Relaxed structures from a DFT study of Mg on W's site in free-standing monolayer 2H-WSe2

They can include metastable forms and reference structures, such as a clean host or a free molecule. Learned potentials proposed many of the starting structures, and made any amorphous part.

A slab (MgSe72W35, net moment 2 μB), relaxed in HSE06:
108
Lattice="19.7233 0 0 -9.8616 17.0809 0 0 0 19" pbc="T T F"
Se 6.582 1.901 7.838
Se 9.867 1.9 7.835
Se 13.158 1.896 7.837
Se 0.009 2.047 7.839
Se 8.223 4.744 7.838
Se 11.511 4.741 7.841
Se 14.798 4.738 7.837
Se -1.652 4.831 7.812
Se 1.662 4.82 7.82
Se 4.937 4.752 7.837
Se -3.293 7.61 7.837
Se 0.002 7.623 7.835
Se 3.293 7.612 7.832
Se 6.579 7.589 7.837
Se 9.865 7.587 7.838
Se 13.149 7.586 7.835
Se -4.924 10.431 7.834
Se -1.644 10.445 7.832
Se 1.636 10.443 7.833
Se 4.917 10.423 7.832
Se 8.215 10.429 7.837
Se 11.507 10.43 7.839
Se -6.537 13.25 7.825
Se 6.518 13.231 7.821
Se -3.275 13.278 7.837
Se -0.006 13.282 7.832
Se 3.261 13.268 7.836
Se -8.121 16.076 7.82
Se -4.881 16.117 7.824
Se -1.633 16.13 7.834
Se 1.624 16.127 7.837
Se 4.852 16.096 7.813
Se 8.094 16.05 7.84
Se 3.284 1.894 7.858
Se 16.489 1.867 7.883
Se 9.864 13.289 7.858
W 9.857 0.004 9.5
W 8.227 2.847 9.5
W 11.512 2.84 9.5
W 14.801 2.842 9.5
W 4.941 2.855 9.499
W -1.609 2.994 9.5
W 1.677 2.966 9.499
W -3.293 5.716 9.5
W -0.001 5.735 9.5
W 3.301 5.728 9.499
W 6.58 5.695 9.5
W 9.865 5.691 9.5
W 13.158 5.691 9.5
W 4.932 8.54 9.5
W 8.219 8.535 9.5
W 11.51 8.532 9.5
W 14.787 8.542 9.5
W -1.645 8.559 9.5
W 1.648 8.556 9.5
W -6.56 11.37 9.5
W -3.282 11.382 9.5
W -0.005 11.39 9.5
W 3.276 11.376 9.5
W 6.551 11.358 9.5
W 9.86 11.374 9.5
W 8.131 14.145 9.5
W -8.148 14.173 9.5
W -4.913 14.224 9.5
W -1.636 14.232 9.5
W 1.627 14.226 9.5
W 4.894 14.214 9.5
W 6.463 16.978 9.5
Mg -9.844 17.071 9.499
W -6.487 17.05 9.5
W -3.265 17.077 9.5
W 3.265 17.075 9.5
Se 3.284 1.894 11.141
Se 16.489 1.868 11.117
Se 9.864 13.289 11.142
Se 6.582 1.901 11.161
Se 9.866 1.9 11.164
Se 13.158 1.896 11.163
Se 0.009 2.046 11.16
Se 8.223 4.744 11.161
Se 11.51 4.742 11.159
Se 14.798 4.738 11.162
Se -1.652 4.831 11.187
Se 1.662 4.82 11.179
Se 4.937 4.752 11.162
Se -3.293 7.611 11.162
Se 0.002 7.623 11.164
Se 3.293 7.611 11.167
Se 6.579 7.589 11.163
Se 9.865 7.587 11.162
Se 13.15 7.586 11.164
Se -4.924 10.431 11.166
Se -1.644 10.445 11.167
Se 1.636 10.443 11.166
Se 4.916 10.423 11.167
Se 8.215 10.429 11.163
Se 11.507 10.43 11.161
Se -6.537 13.25 11.175
Se 6.518 13.231 11.179
Se -3.275 13.278 11.162
Se -0.006 13.282 11.167
Se 3.261 13.267 11.164
Se -8.122 16.076 11.18
Se -4.881 16.117 11.175
Se -1.634 16.13 11.165
Se 1.624 16.127 11.162
Se 4.852 16.096 11.188
Se 8.095 16.05 11.16

A slab (MgSe72W35), relaxed in HSE06:
108
Lattice="19.7233 0 0 -9.8616 17.0809 0 0 0 19" pbc="T T F"
Se 6.564 1.897 7.838
Se 9.857 1.899 7.836
Se 13.137 1.899 7.833
Se 16.437 1.903 7.843
Se 0.008 2.067 7.832
Se 4.924 4.737 7.838
Se 8.212 4.741 7.84
Se 11.499 4.745 7.836
Se 14.785 4.746 7.841
Se -1.658 4.808 7.833
Se 1.657 4.847 7.804
Se -3.295 7.608 7.831
Se -0.004 7.626 7.834
Se 3.294 7.615 7.836
Se 6.573 7.587 7.836
Se 9.859 7.586 7.837
Se 13.144 7.589 7.835
Se -4.921 10.424 7.831
Se -1.638 10.442 7.832
Se 1.643 10.446 7.832
Se 4.922 10.433 7.831
Se 8.213 10.427 7.834
Se 11.502 10.431 7.841
Se -6.528 13.242 7.835
Se 6.544 13.248 7.835
Se -3.26 13.265 7.834
Se 0.006 13.281 7.832
Se 3.275 13.278 7.831
Se 9.867 13.282 7.842
Se -8.069 16.055 7.831
Se -4.836 16.093 7.804
Se -1.621 16.126 7.837
Se 1.634 16.127 7.831
Se 4.883 16.124 7.834
Se 8.14 16.087 7.848
Se 3.224 1.861 7.896
Mg 0.03 0.015 9.499
W 9.868 0.001 9.499
W 13.119 0.002 9.498
W 4.922 2.842 9.5
W 8.211 2.84 9.499
W 11.499 2.848 9.499
W 14.781 2.84 9.499
W 18.025 2.934 9.5
W 1.599 3.024 9.5
W -3.299 5.725 9.499
W 0.011 5.74 9.5
W 3.294 5.721 9.5
W 6.565 5.691 9.5
W 9.857 5.691 9.499
W 13.142 5.696 9.499
W 4.935 8.546 9.499
W 8.216 8.534 9.499
W 11.503 8.533 9.499
W 14.788 8.538 9.499
W -1.65 8.556 9.499
W 1.644 8.56 9.499
W -6.553 11.362 9.499
W -3.278 11.374 9.499
W 0.003 11.389 9.499
W 3.282 11.387 9.498
W 6.561 11.361 9.499
W 9.85 11.38 9.499
W 11.55 14.144 9.5
W -4.886 14.221 9.5
W -1.626 14.225 9.499
W 1.64 14.23 9.498
W 4.904 14.219 9.498
W 8.174 14.199 9.499
W -6.445 16.954 9.501
W -3.261 17.074 9.5
W 6.522 17.057 9.499
Se 3.224 1.861 11.105
Se 8.139 16.086 11.149
Se 6.565 1.897 11.162
Se 9.858 1.899 11.162
Se 13.137 1.899 11.164
Se 16.437 1.903 11.155
Se 0.007 2.067 11.168
Se 4.925 4.737 11.162
Se 8.213 4.742 11.159
Se 11.499 4.745 11.161
Se 14.785 4.746 11.157
Se -1.658 4.808 11.165
Se 1.657 4.848 11.196
Se -3.295 7.608 11.167
Se -0.004 7.626 11.164
Se 3.294 7.616 11.162
Se 6.573 7.587 11.162
Se 9.859 7.586 11.161
Se 13.144 7.588 11.163
Se -4.921 10.424 11.167
Se -1.638 10.442 11.165
Se 1.643 10.447 11.166
Se 4.922 10.433 11.166
Se 8.212 10.427 11.164
Se 11.502 10.431 11.157
Se -6.528 13.242 11.165
Se 6.543 13.248 11.162
Se -3.26 13.265 11.164
Se 0.007 13.281 11.166
Se 3.275 13.278 11.166
Se 9.866 13.281 11.157
Se -8.069 16.055 11.169
Se -4.836 16.093 11.196
Se -1.62 16.126 11.162
Se 1.635 16.127 11.165
Se 4.883 16.123 11.163

A slab (MgSe72W35), relaxed in HSE06:
108
Lattice="19.7233 0 0 -9.8616 17.0809 0 0 0 19" pbc="T T F"
Se 6.585 1.9 7.838
Se 9.867 1.899 7.836
Se 13.159 1.895 7.838
Se 0.005 2.054 7.836
Se 8.225 4.744 7.838
Se 11.512 4.741 7.841
Se 14.8 4.737 7.838
Se -1.652 4.836 7.809
Se 1.662 4.817 7.824
Se 4.939 4.751 7.839
Se -3.293 7.612 7.838
Se 0.003 7.624 7.836
Se 3.294 7.61 7.832
Se 6.58 7.588 7.837
Se 9.865 7.586 7.838
Se 13.15 7.586 7.836
Se -4.923 10.431 7.834
Se -1.643 10.445 7.833
Se 1.637 10.442 7.834
Se 4.918 10.423 7.832
Se 8.217 10.428 7.839
Se 11.509 10.428 7.838
Se 6.521 13.233 7.824
Se -6.539 13.25 7.828
Se -3.275 13.278 7.837
Se -0.006 13.281 7.833
Se 3.26 13.266 7.835
Se 8.086 16.05 7.836
Se -8.131 16.082 7.828
Se -4.883 16.119 7.828
Se -1.634 16.129 7.834
Se 1.623 16.127 7.838
Se 4.847 16.094 7.809
Se 3.287 1.897 7.854
Se 16.495 1.864 7.888
Se 9.862 13.285 7.854
Mg 0.002 -0.001 9.5
W 9.857 0.003 9.5
W 8.227 2.847 9.5
W 11.513 2.839 9.5
W 14.802 2.841 9.5
W 4.943 2.851 9.5
W -1.604 3.005 9.5
W 1.685 2.958 9.5
W -3.292 5.717 9.5
W -0.004 5.737 9.5
W 3.302 5.728 9.5
W 6.581 5.695 9.5
W 9.867 5.691 9.5
W 13.159 5.691 9.5
W 4.933 8.539 9.5
W 8.22 8.534 9.5
W 11.51 8.532 9.5
W 14.788 8.543 9.5
W -1.644 8.559 9.5
W 1.649 8.555 9.5
W -6.56 11.367 9.5
W -3.282 11.383 9.5
W -0.004 11.389 9.5
W 3.277 11.375 9.5
W 6.552 11.358 9.5
W 9.864 11.374 9.5
W 8.143 14.142 9.5
W -8.157 14.179 9.5
W -4.911 14.223 9.5
W -1.637 14.232 9.5
W 1.627 14.225 9.5
W 4.892 14.216 9.5
W 6.457 16.967 9.5
W -6.497 17.055 9.5
W -3.263 17.078 9.5
W 3.264 17.074 9.5
Se 3.287 1.897 11.146
Se 16.495 1.864 11.112
Se 9.862 13.285 11.146
Se 6.585 1.9 11.162
Se 9.867 1.899 11.164
Se 13.159 1.895 11.162
Se 0.005 2.054 11.164
Se 8.225 4.744 11.162
Se 11.512 4.741 11.159
Se 14.8 4.737 11.162
Se -1.652 4.836 11.191
Se 1.662 4.817 11.176
Se 4.939 4.751 11.162
Se -3.293 7.612 11.162
Se 0.003 7.624 11.164
Se 3.294 7.61 11.168
Se 6.58 7.588 11.163
Se 9.865 7.586 11.162
Se 13.15 7.586 11.164
Se -4.923 10.431 11.166
Se -1.643 10.445 11.167
Se 1.637 10.442 11.166
Se 4.918 10.423 11.168
Se 8.217 10.428 11.162
Se 11.509 10.428 11.162
Se 6.521 13.233 11.176
Se -6.539 13.25 11.172
Se -3.275 13.278 11.164
Se -0.006 13.281 11.167
Se 3.261 13.266 11.164
Se 8.086 16.05 11.164
Se -8.131 16.082 11.172
Se -4.883 16.119 11.172
Se -1.634 16.129 11.166
Se 1.623 16.126 11.162
Se 4.847 16.094 11.191

A slab (MgSe72W35, charge +2), relaxed in HSE06:
108
Lattice="19.7233 0 0 -9.8616 17.0809 0 0 0 19" pbc="T T F"
Se 6.579 1.902 7.835
Se 9.862 1.903 7.829
Se 13.145 1.901 7.835
Se 0.001 2.054 7.839
Se 4.937 4.745 7.835
Se 8.22 4.745 7.838
Se 11.504 4.745 7.838
Se 14.787 4.745 7.835
Se -1.659 4.832 7.807
Se 1.66 4.831 7.807
Se -3.296 7.608 7.835
Se 0 7.62 7.837
Se 3.296 7.608 7.835
Se 6.58 7.588 7.829
Se 9.862 7.589 7.838
Se 13.144 7.588 7.829
Se -4.921 10.422 7.835
Se -1.638 10.441 7.829
Se 1.639 10.44 7.829
Se 4.921 10.422 7.835
Se 8.22 10.432 7.835
Se 11.504 10.432 7.835
Se -6.507 13.227 7.807
Se 6.507 13.228 7.807
Se -3.262 13.27 7.838
Se 0 13.279 7.829
Se 3.262 13.27 7.837
Se -8.082 16.053 7.839
Se -4.847 16.102 7.807
Se -1.624 16.131 7.835
Se 1.625 16.13 7.835
Se 4.847 16.102 7.808
Se 8.082 16.053 7.839
Se 3.258 1.88 7.871
Se 16.466 1.88 7.87
Se 9.862 13.319 7.871
Mg 0 -0.001 9.494
W 6.596 -0.001 9.5
W 9.862 0.012 9.5
W 13.127 -0.001 9.5
W 4.937 2.849 9.5
W 8.223 2.843 9.5
W 11.501 2.843 9.5
W 14.788 2.849 9.5
W -1.647 3.001 9.499
W 1.648 3.001 9.499
W -3.297 5.712 9.5
W 0 5.723 9.5
W 3.297 5.712 9.5
W 6.574 5.698 9.5
W 9.862 5.693 9.5
W 13.15 5.698 9.5
W 4.942 8.533 9.5
W 8.213 8.538 9.5
W 11.511 8.537 9.5
W 14.781 8.533 9.5
W -1.648 8.557 9.5
W 1.649 8.557 9.5
W -6.563 11.369 9.5
W -3.275 11.373 9.5
W 0 11.387 9.5
W 3.275 11.374 9.5
W 6.564 11.369 9.5
W 9.862 11.38 9.5
W -8.086 14.153 9.5
W -4.907 14.22 9.5
W -1.626 14.23 9.5
W 1.627 14.229 9.5
W 4.906 14.219 9.5
W 8.086 14.153 9.501
W -6.438 17.006 9.5
W 6.439 17.006 9.499
Se 3.258 1.88 11.129
Se 16.466 1.88 11.128
Se 9.862 13.319 11.13
Se 6.579 1.901 11.166
Se 9.862 1.903 11.171
Se 13.145 1.901 11.165
Se 0 2.051 11.156
Se 4.936 4.745 11.165
Se 8.22 4.745 11.162
Se 11.504 4.745 11.162
Se 14.788 4.745 11.165
Se -1.659 4.831 11.192
Se 1.659 4.831 11.192
Se -3.296 7.608 11.165
Se 0 7.62 11.163
Se 3.296 7.607 11.165
Se 6.58 7.588 11.171
Se 9.862 7.589 11.162
Se 13.144 7.587 11.171
Se -4.921 10.422 11.165
Se -1.638 10.441 11.171
Se 1.639 10.44 11.171
Se 4.921 10.422 11.165
Se 8.22 10.432 11.165
Se 11.504 10.432 11.165
Se -6.508 13.228 11.193
Se 6.507 13.228 11.193
Se -3.262 13.27 11.163
Se 0 13.279 11.171
Se 3.262 13.27 11.163
Se -8.084 16.054 11.158
Se -4.847 16.102 11.193
Se -1.624 16.131 11.165
Se 1.625 16.13 11.165
Se 4.848 16.102 11.192
Se 8.085 16.054 11.157

A slab (MgSe72W35, charge -1, net moment 3 μB), relaxed in r2SCAN+rVV10:
108
Lattice="19.7951 0 0 -9.8975 17.143 0 0 0 19" pbc="T T F"
Se 6.599 1.903 7.835
Se 9.898 1.905 7.834
Se 13.196 1.903 7.836
Se 0.001 2.019 7.824
Se -1.659 4.822 7.817
Se 1.66 4.822 7.817
Se 4.949 4.762 7.835
Se 8.248 4.761 7.836
Se 11.548 4.761 7.836
Se 14.847 4.762 7.835
Se -3.302 7.633 7.831
Se 0 7.641 7.833
Se 3.302 7.633 7.831
Se 6.6 7.618 7.834
Se 9.897 7.618 7.836
Se 13.195 7.618 7.834
Se -4.937 10.465 7.831
Se -1.645 10.478 7.83
Se 1.646 10.478 7.83
Se 4.938 10.465 7.832
Se 8.247 10.475 7.836
Se 11.548 10.476 7.836
Se -6.55 13.294 7.818
Se -3.28 13.321 7.834
Se 0 13.327 7.83
Se 3.28 13.321 7.834
Se 6.551 13.293 7.819
Se -8.148 16.132 7.825
Se 8.148 16.133 7.826
Se -4.891 16.167 7.817
Se -1.635 16.185 7.831
Se 1.635 16.185 7.832
Se 4.891 16.167 7.818
Se 3.28 1.892 7.861
Se 16.516 1.892 7.861
Se 9.897 13.356 7.862
Mg 0 -0.001 9.499
W 9.898 -0.001 9.499
W 4.951 2.858 9.5
W 8.25 2.854 9.499
W 11.546 2.854 9.499
W 14.844 2.857 9.5
W -1.655 2.964 9.5
W 1.656 2.963 9.5
W -3.304 5.739 9.499
W 0 5.744 9.499
W 3.305 5.739 9.499
W 6.598 5.715 9.499
W 9.898 5.713 9.499
W 13.198 5.715 9.499
W -4.949 8.571 9.499
W -1.651 8.584 9.499
W 1.652 8.583 9.499
W 4.949 8.57 9.5
W 8.246 8.57 9.5
W 11.549 8.57 9.5
W -6.578 11.41 9.5
W -3.289 11.419 9.499
W 0 11.428 9.499
W 3.289 11.419 9.5
W 6.579 11.41 9.501
W 9.897 11.426 9.501
W -8.157 14.226 9.501
W 8.158 14.226 9.502
W -4.922 14.27 9.5
W -1.637 14.28 9.499
W 1.637 14.28 9.5
W 4.922 14.27 9.501
W -6.502 17.093 9.501
W -3.274 17.133 9.499
W 3.274 17.134 9.5
W 6.502 17.093 9.501
Se 3.28 1.893 11.139
Se 16.516 1.893 11.139
Se 9.897 13.355 11.141
Se 6.6 1.903 11.163
Se 9.898 1.905 11.165
Se 13.196 1.903 11.164
Se 0 2.018 11.175
Se -1.659 4.822 11.182
Se 1.659 4.822 11.182
Se 4.949 4.762 11.164
Se 8.248 4.761 11.162
Se 11.548 4.761 11.162
Se 14.847 4.762 11.163
Se -3.302 7.633 11.167
Se 0 7.641 11.165
Se 3.302 7.633 11.167
Se 6.599 7.617 11.165
Se 9.898 7.618 11.163
Se 13.196 7.617 11.165
Se -4.937 10.465 11.167
Se -1.645 10.478 11.168
Se 1.645 10.478 11.168
Se 4.937 10.465 11.168
Se 8.247 10.474 11.165
Se 11.549 10.475 11.164
Se -6.549 13.294 11.183
Se -3.279 13.321 11.165
Se 0 13.327 11.169
Se 3.279 13.321 11.166
Se 6.55 13.293 11.183
Se -8.147 16.132 11.176
Se 8.15 16.133 11.176
Se -4.89 16.167 11.183
Se -1.635 16.185 11.167
Se 1.635 16.185 11.168
Se 4.891 16.168 11.183

A slab (MgSe72W35, charge -1, net moment 1 μB), relaxed in r2SCAN+rVV10:
108
Lattice="19.7951 0 0 -9.8975 17.143 0 0 0 19" pbc="T T F"
Se 6.6 1.903 7.837
Se 9.899 1.905 7.835
Se 13.196 1.904 7.835
Se 0.005 2.02 7.831
Se -1.657 4.819 7.823
Se 1.663 4.825 7.818
Se 4.95 4.762 7.837
Se 8.249 4.76 7.838
Se 11.548 4.761 7.836
Se 14.847 4.763 7.835
Se -3.299 7.632 7.831
Se 0.002 7.641 7.834
Se 3.304 7.633 7.832
Se 6.601 7.617 7.835
Se 9.899 7.618 7.837
Se 13.197 7.617 7.834
Se -4.934 10.463 7.832
Se -1.642 10.477 7.831
Se 1.647 10.477 7.831
Se 4.939 10.464 7.831
Se 8.249 10.474 7.835
Se 11.55 10.475 7.836
Se -6.544 13.29 7.819
Se -3.275 13.319 7.834
Se 0.003 13.327 7.83
Se 3.281 13.321 7.832
Se 6.551 13.29 7.816
Se -8.131 16.123 7.825
Se 8.151 16.129 7.83
Se -4.884 16.166 7.819
Se -1.631 16.185 7.832
Se 1.638 16.184 7.83
Se 4.896 16.169 7.821
Se 3.281 1.89 7.864
Se 16.512 1.896 7.854
Se 9.902 13.357 7.862
W 9.901 -0.001 9.5
W 4.951 2.858 9.501
W 8.251 2.854 9.501
W 11.548 2.855 9.5
W 14.846 2.857 9.499
W -1.661 2.951 9.5
W 1.652 2.966 9.501
W -3.305 5.74 9.5
W 0.005 5.747 9.501
W 3.308 5.74 9.501
W 6.599 5.714 9.501
W 9.899 5.713 9.5
W 13.198 5.715 9.5
W -4.946 8.569 9.5
W -1.649 8.582 9.5
W 1.653 8.583 9.501
W 4.95 8.571 9.5
W 8.248 8.57 9.5
W 11.551 8.57 9.5
W -6.575 11.407 9.5
W -3.286 11.418 9.5
W 0.003 11.427 9.5
W 3.291 11.42 9.5
W 6.58 11.407 9.499
W 9.898 11.426 9.5
W -8.152 14.222 9.5
W 8.156 14.229 9.499
W -4.916 14.267 9.5
W -1.634 14.279 9.5
W 1.641 14.28 9.499
W 4.923 14.266 9.499
Mg -9.884 17.135 9.499
W -6.495 17.091 9.501
W -3.269 17.134 9.501
W 3.275 17.135 9.499
W 6.511 17.106 9.499
Se 3.28 1.889 11.138
Se 16.512 1.895 11.145
Se 9.901 13.357 11.137
Se 6.601 1.903 11.165
Se 9.9 1.905 11.166
Se 13.197 1.903 11.164
Se 0.004 2.019 11.169
Se -1.658 4.818 11.177
Se 1.663 4.825 11.184
Se 4.951 4.762 11.166
Se 8.25 4.761 11.164
Se 11.549 4.761 11.164
Se 14.847 4.762 11.164
Se -3.3 7.632 11.169
Se 0.002 7.641 11.168
Se 3.304 7.634 11.169
Se 6.602 7.618 11.166
Se 9.9 7.618 11.163
Se 13.197 7.617 11.166
Se -4.934 10.463 11.169
Se -1.642 10.477 11.17
Se 1.648 10.478 11.17
Se 4.939 10.465 11.168
Se 8.249 10.475 11.164
Se 11.549 10.475 11.164
Se -6.544 13.29 11.182
Se -3.274 13.319 11.167
Se 0.004 13.327 11.169
Se 3.282 13.321 11.166
Se 6.551 13.29 11.181
Se -8.131 16.123 11.175
Se 8.151 16.129 11.167
Se -4.884 16.165 11.183
Se -1.631 16.184 11.169
Se 1.639 16.184 11.168
Se 4.896 16.169 11.176

A slab (MgSe72W35, charge -1, net moment 3 μB), relaxed in HSE06:
108
Lattice="19.7233 0 0 -9.8616 17.0809 0 0 0 19" pbc="T T F"
Se 6.576 1.897 7.839
Se 9.862 1.899 7.838
Se 13.148 1.896 7.84
Se 0 2.02 7.827
Se 4.931 4.747 7.839
Se 8.219 4.744 7.84
Se 11.506 4.744 7.841
Se 14.793 4.746 7.84
Se -1.653 4.808 7.82
Se 1.653 4.808 7.819
Se -3.29 7.607 7.836
Se 0 7.615 7.837
Se 3.29 7.607 7.835
Se 6.576 7.591 7.837
Se 9.862 7.591 7.841
Se 13.148 7.591 7.839
Se -4.919 10.428 7.836
Se -1.639 10.441 7.835
Se 1.639 10.441 7.834
Se 4.919 10.428 7.835
Se 8.217 10.437 7.839
Se 11.507 10.437 7.84
Se -6.524 13.245 7.82
Se 6.524 13.245 7.82
Se -3.267 13.273 7.838
Se 0 13.28 7.835
Se 3.267 13.273 7.838
Se -8.113 16.071 7.828
Se -4.871 16.108 7.82
Se -1.628 16.127 7.836
Se 1.629 16.127 7.836
Se 4.871 16.108 7.821
Se 8.112 16.07 7.828
Se 3.269 1.887 7.865
Se 16.455 1.886 7.868
Se 9.862 13.307 7.867
Mg -0.002 0.001 9.498
W 9.862 0 9.501
W 4.935 2.849 9.499
W 8.22 2.845 9.5
W 11.504 2.845 9.501
W 14.789 2.849 9.501
W -1.651 2.959 9.5
W 1.652 2.96 9.499
W -3.292 5.721 9.5
W 0 5.726 9.5
W 3.293 5.721 9.499
W 6.574 5.696 9.499
W 9.862 5.693 9.5
W 13.15 5.696 9.501
W -4.931 8.54 9.501
W 4.931 8.54 9.5
W 8.216 8.54 9.5
W 11.508 8.54 9.5
W -1.646 8.554 9.5
W 1.646 8.554 9.5
W -6.554 11.369 9.5
W -3.277 11.379 9.501
W 0 11.387 9.501
W 3.277 11.379 9.5
W 6.554 11.369 9.5
W 9.862 11.382 9.5
W -8.124 14.171 9.5
W -4.903 14.218 9.5
W -1.631 14.229 9.501
W 1.631 14.229 9.501
W 4.902 14.217 9.501
W 8.125 14.171 9.5
W -6.473 17.032 9.499
W 6.473 17.031 9.501
W -3.261 17.072 9.5
W 3.261 17.072 9.501
Se 3.269 1.887 11.132
Se 16.456 1.887 11.133
Se 9.862 13.307 11.133
Se 6.576 1.897 11.16
Se 9.861 1.899 11.163
Se 13.148 1.897 11.161
Se 0.001 2.02 11.171
Se 4.931 4.746 11.16
Se 8.218 4.744 11.159
Se 11.505 4.745 11.16
Se 14.793 4.746 11.161
Se -1.652 4.808 11.18
Se 1.654 4.808 11.179
Se -3.29 7.607 11.165
Se 0 7.615 11.163
Se 3.29 7.606 11.164
Se 6.576 7.59 11.162
Se 9.862 7.591 11.16
Se 13.148 7.591 11.163
Se -4.919 10.428 11.165
Se -1.639 10.441 11.167
Se 1.639 10.441 11.166
Se 4.919 10.428 11.165
Se 8.216 10.437 11.161
Se 11.507 10.437 11.161
Se -6.524 13.245 11.18
Se 6.525 13.245 11.18
Se -3.267 13.274 11.163
Se 0 13.28 11.167
Se 3.267 13.273 11.163
Se -8.113 16.072 11.17
Se -4.872 16.109 11.18
Se -1.629 16.127 11.165
Se 1.629 16.127 11.166
Se 4.871 16.108 11.181
Se 8.113 16.07 11.172

A slab (MgSe72W35, charge -1, net moment 1 μB), relaxed in HSE06:
108
Lattice="19.7233 0 0 -9.8616 17.0809 0 0 0 19" pbc="T T F"
Se 6.576 1.897 7.839
Se 9.862 1.899 7.838
Se 13.146 1.897 7.84
Se 0.002 2.02 7.833
Se 4.931 4.747 7.838
Se 8.218 4.745 7.84
Se 11.505 4.745 7.84
Se 14.791 4.747 7.84
Se -1.654 4.805 7.824
Se 1.655 4.811 7.82
Se -3.29 7.606 7.835
Se 0 7.615 7.836
Se 3.29 7.608 7.834
Se 6.576 7.591 7.838
Se 9.862 7.592 7.84
Se 13.147 7.591 7.838
Se -4.918 10.427 7.835
Se -1.638 10.44 7.834
Se 1.639 10.441 7.834
Se 4.918 10.428 7.835
Se 8.216 10.437 7.839
Se 11.506 10.438 7.84
Se -6.522 13.243 7.821
Se 6.522 13.242 7.821
Se -3.265 13.272 7.837
Se 0.001 13.28 7.834
Se 3.266 13.273 7.837
Se -8.1 16.064 7.828
Se -4.867 16.107 7.821
Se -1.627 16.127 7.835
Se 1.63 16.127 7.835
Se 4.873 16.11 7.826
Se 8.111 16.067 7.832
Se 3.269 1.885 7.866
Se 16.451 1.889 7.862
Se 9.863 13.309 7.868
W 9.863 0 9.5
W 4.934 2.85 9.499
W 8.22 2.846 9.499
W 11.503 2.846 9.5
W 14.789 2.849 9.5
W -1.658 2.949 9.5
W 1.648 2.961 9.499
W -3.294 5.721 9.5
W 0.002 5.728 9.5
W 3.294 5.722 9.499
W 6.574 5.695 9.499
W 9.861 5.694 9.5
W 13.148 5.696 9.5
W -4.93 8.539 9.5
W 4.93 8.541 9.5
W 8.216 8.54 9.5
W 11.507 8.54 9.5
W -1.645 8.553 9.5
W 1.645 8.554 9.5
W -6.553 11.367 9.5
W -3.276 11.378 9.5
W 0 11.387 9.5
W 3.276 11.379 9.5
W 6.553 11.366 9.501
W 9.86 11.384 9.501
W -8.122 14.168 9.5
W -4.899 14.216 9.5
W -1.63 14.229 9.5
W 1.632 14.229 9.501
W 4.901 14.215 9.501
W 8.121 14.174 9.501
W -6.469 17.031 9.5
W 6.479 17.041 9.501
Mg -9.855 17.074 9.5
W -3.259 17.072 9.5
W 3.259 17.073 9.501
Se 3.269 1.885 11.133
Se 16.451 1.889 11.139
Se 9.863 13.309 11.133
Se 6.576 1.898 11.16
Se 9.862 1.9 11.162
Se 13.146 1.898 11.161
Se 0.003 2.021 11.167
Se 4.931 4.747 11.16
Se 8.218 4.745 11.159
Se 11.505 4.745 11.16
Se 14.792 4.747 11.161
Se -1.653 4.805 11.175
Se 1.655 4.811 11.179
Se -3.29 7.606 11.165
Se 0 7.615 11.163
Se 3.29 7.607 11.165
Se 6.576 7.591 11.161
Se 9.861 7.591 11.16
Se 13.147 7.591 11.162
Se -4.918 10.426 11.165
Se -1.639 10.44 11.166
Se 1.639 10.44 11.166
Se 4.918 10.427 11.165
Se 8.216 10.437 11.161
Se 11.506 10.438 11.161
Se -6.521 13.243 11.179
Se 6.523 13.242 11.18
Se -3.265 13.272 11.163
Se 0.001 13.279 11.166
Se 3.266 13.273 11.164
Se -8.1 16.065 11.172
Se -4.867 16.108 11.179
Se -1.627 16.127 11.165
Se 1.629 16.127 11.166
Se 4.873 16.11 11.176
Se 8.112 16.067 11.169
